Relaxed structures from a DFT study of NiCp adsorbed on Al/Ni-terminated NiAl(110) precovered with 3.2 I per nm²

They can include metastable forms and reference structures, such as a clean host or a free molecule. Learned potentials proposed many of the starting structures, and made any amorphous part.

A slab (Al32C5H5I3Ni33), relaxed in rev-vdW-DF2 with the first 32 atoms held:
78
Lattice="9.9787 0 0 -3.3262 9.408 0 0 0 22.5" pbc="T T F"
Ni 0 0 6
Al 2.495 0 6
Ni 4.989 0 6
Al 7.484 0 6
Al -0.832 2.352 6
Ni 1.663 2.352 6
Al 4.158 2.352 6
Ni 6.652 2.352 6
Ni -1.663 4.704 6
Al 0.832 4.704 6
Ni 3.326 4.704 6
Al 5.821 4.704 6
Al -2.495 7.056 6
Ni 0 7.056 6
Al 2.495 7.056 6
Ni 4.989 7.056 6
Al 0.832 1.176 8.037
Ni 3.326 1.176 8.037
Al 5.821 1.176 8.037
Ni 8.316 1.176 8.037
Ni 0 3.528 8.037
Al 2.495 3.528 8.037
Ni 4.989 3.528 8.037
Al 7.484 3.528 8.037
Al -0.832 5.88 8.037
Ni 1.663 5.88 8.037
Al 4.158 5.88 8.037
Ni 6.653 5.88 8.037
Ni -1.663 8.232 8.037
Al 0.832 8.232 8.037
Ni 3.326 8.232 8.037
Al 5.821 8.232 8.037
Al 4.173 2.381 10.017
Al 5.823 4.702 10.024
Al 7.462 7.032 10.018
Ni -0.003 0.009 10.073
Al 2.489 0.004 10.072
Al -0.807 2.334 10.07
Ni 1.653 2.352 10.072
Ni 6.674 2.353 10.069
Al 0.83 4.709 10.053
Ni 3.322 4.728 10.057
Ni 8.321 4.684 10.071
Ni 0.005 7.064 10.071
Al 2.468 7.074 10.073
Ni 4.965 7.051 10.058
Ni 1.657 9.4 10.07
Al 4.153 9.407 10.052
Ni 8.357 1.157 12.021
Ni 3.388 1.28 11.951
Ni 0.033 3.495 12.021
Ni 5.007 3.581 12.006
Ni 6.608 5.846 12.006
Ni 1.639 5.91 12.029
Ni -1.74 8.142 11.953
Ni 3.288 8.244 12.028
Al 5.772 1.218 12.074
Al 2.542 3.513 12.079
Al 7.552 3.479 12.087
Al -0.888 5.913 12.076
Al 4.092 5.926 12.087
Al 5.851 8.192 12.08
Al 0.749 8.29 12.233
Al 0.906 1.124 12.259
Ni -0.823 9.406 13.796
I 7.372 0.09 14.29
I 6.014 4.567 14.306
I 0.688 4.787 14.291
H 1.092 7.988 15.447
C 3.559 0.661 15.496
H 4.444 1.293 15.474
H -1.499 7.183 15.481
C -1.148 8.212 15.5
C 0.219 8.637 15.464
C 2.207 1.116 15.562
H 1.885 2.154 15.609
H -3.059 9.387 15.616
C -1.973 9.377 15.565

A slab (Al32C5H5I3Ni33), relaxed in rev-vdW-DF2 with the first 32 atoms held:
78
Lattice="9.9787 0 0 -3.3262 9.408 0 0 0 22.5" pbc="T T F"
Ni 0 0 6
Al 2.495 0 6
Ni 4.989 0 6
Al 7.484 0 6
Al -0.832 2.352 6
Ni 1.663 2.352 6
Al 4.158 2.352 6
Ni 6.652 2.352 6
Ni -1.663 4.704 6
Al 0.832 4.704 6
Ni 3.326 4.704 6
Al 5.821 4.704 6
Al -2.495 7.056 6
Ni 0 7.056 6
Al 2.495 7.056 6
Ni 4.989 7.056 6
Al 0.832 1.176 8.037
Ni 3.326 1.176 8.037
Al 5.821 1.176 8.037
Ni 8.316 1.176 8.037
Ni 0 3.528 8.037
Al 2.495 3.528 8.037
Ni 4.989 3.528 8.037
Al 7.484 3.528 8.037
Al -0.832 5.88 8.037
Ni 1.663 5.88 8.037
Al 4.158 5.88 8.037
Ni 6.653 5.88 8.037
Ni -1.663 8.232 8.037
Al 0.832 8.232 8.037
Ni 3.326 8.232 8.037
Al 5.821 8.232 8.037
Al 7.493 0.015 10.027
Al -0.833 2.354 10.015
Al 0.823 4.694 10.034
Al 5.808 4.713 10.048
Al -0.822 9.401 10.048
Ni 0.01 0 10.064
Ni 1.666 2.344 10.064
Al 4.155 2.352 10.067
Ni 6.646 2.363 10.064
Ni 3.35 4.727 10.075
Ni 8.304 4.707 10.065
Ni 4.976 7.026 10.072
Al -2.496 7.057 10.067
Ni 0.012 7.085 10.072
Al 2.494 7.055 10.075
Ni 1.639 9.387 10.069
Al 0.823 1.182 12.032
Ni 3.342 1.163 12.022
Ni 8.327 1.196 12.003
Ni -0.015 3.512 12.005
Ni 4.965 3.539 12.018
Al 7.486 3.527 12.033
Ni 1.586 5.773 11.999
Ni 6.633 5.895 12.02
Ni -1.646 8.218 12.02
Ni 3.407 8.347 11.982
Al 5.811 1.171 12.1
Al 2.498 3.537 12.105
Al -0.829 5.89 12.105
Al 5.816 8.224 12.101
Al 4.031 5.972 12.241
Al 0.949 8.152 12.216
Ni 2.487 7.098 13.845
I 2.253 0.15 14.246
I 5.997 4.56 14.236
I 9.121 2.367 14.297
H 1.618 9.356 15.413
H 0.126 7.074 15.486
C 1.21 7.139 15.522
C 1.993 8.339 15.482
C 2.105 6.035 15.645
C 3.368 7.972 15.578
H 4.213 8.657 15.574
H 1.822 4.986 15.703
C 3.433 6.553 15.697
H 4.338 5.977 15.845
